Relaxed structures: I4/mmm In(101) on Fm-3m Ac(100)

5 cells of In(101) on 3 of Ac(100), with [10-1] along [001]; the film is strained by +2.6% and −1.8% in the plane and −0.4% along its normal. The learned potential PET-MAD placed the film on the substrate, for up to three pairs of terminations. DFT then relaxed up to 6 Å on each side of the interface, with the rest of the substrate held and the rest of the film rigid, and the same atoms of each slab alone.

The interface (Ac15In25), relaxed in r2SCAN+rVV10:
40
Lattice="4.0002 4.0002 0 -8.0005 4.0002 0 0 0 38.4" pbc="T T F"
Ac -0.003 0.007 7.252
Ac -4.003 4.007 7.252
Ac -0.002 4.007 7.252
Ac -1.999 2.006 9.858
Ac 2.001 2.006 9.858
Ac -1.999 6.006 9.858
Ac 0 0 12.543
Ac -4 4 12.543
Ac 0 4 12.543
Ac -2.003 1.972 15.292
Ac 1.977 2.012 15.295
Ac -1.998 5.978 15.265
Ac -3.965 7.95 18.106
Ac -4.027 3.978 18.181
Ac -0.05 3.957 18.201
In -2.297 2.081 20.342
In -5.808 5.99 20.305
In -1.948 5.923 20.511
In -0.142 0.369 21.554
In 0.15 3.648 21.814
In -4.136 4.103 22.055
In -2.364 2.005 23.557
In -1.625 5.209 23.58
In 2.386 2.791 23.784
In -6.602 3.955 24.035
In 0.876 1.809 26.436
In -4.725 3.409 26.436
In -1.524 4.209 26.436
In 1.676 5.009 26.436
In -3.925 6.609 26.436
In -0.442 0.483 29.053
In -2.842 2.883 29.053
In 0.359 3.683 29.053
In -5.242 5.283 29.053
In -2.042 6.083 29.053
In -0.968 2.361 31.752
In 2.233 3.161 31.752
In -6.568 3.961 31.752
In -3.368 4.761 31.752
In -0.168 5.561 31.752

The strained slab of I4/mmm In(101) alone (In25), relaxed in r2SCAN+rVV10:
25
Lattice="4.0002 4.0002 0 -8.0005 4.0002 0 0 0 24" pbc="T T F"
In -0.429 0.315 6.618
In -2.829 2.717 6.62
In 0.371 3.516 6.619
In -5.23 5.116 6.619
In -2.029 5.916 6.619
In -1.059 2.09 9.309
In 2.141 2.892 9.309
In -6.659 3.691 9.309
In -3.46 4.492 9.31
In -0.26 5.29 9.309
In 0.807 1.524 11.988
In -4.793 3.125 11.988
In -1.593 3.925 11.988
In 1.608 4.725 11.988
In -3.993 6.325 11.988
In -2.91 2.599 14.604
In 0.29 3.399 14.604
In 3.491 4.199 14.604
In -5.31 4.999 14.604
In -2.11 5.799 14.604
In -1.036 2.076 17.303
In 2.164 2.876 17.303
In -6.636 3.676 17.303
In -3.436 4.476 17.303
In -0.236 5.276 17.303
